Relaxed structures from a DFT study of gaseous W(O)H; name: hydridooxotungsten

They can include metastable forms and fragments. An ion may have rearranged or come apart. Learned potentials proposed many of the starting structures.

The neutral form of W(O)H (1 H, 1 O and 1 W atoms, quartet), relaxed in ωB97X-D3(BJ):
3
pbc="F F F"
W -0.367 0.292 -0.308
O -0.645 -1.36 -0.161
H 1.012 1.068 0.469

The cation of W(O)H (1 H, 1 O and 1 W atoms, charge +1, triplet), relaxed in ωB97X-D3(BJ):
3
pbc="F F F"
W -0.526 0.409 -0.297
O -0.427 -1.208 -0.105
H 0.953 0.798 0.402

The anion of W(O)H (1 H, 1 O and 1 W atoms, charge -1, triplet), relaxed in ωB97X-D3(BJ):
3
pbc="F F F"
W -0.396 0.276 -0.28
O -0.637 -1.405 -0.108
H 1.033 1.128 0.388
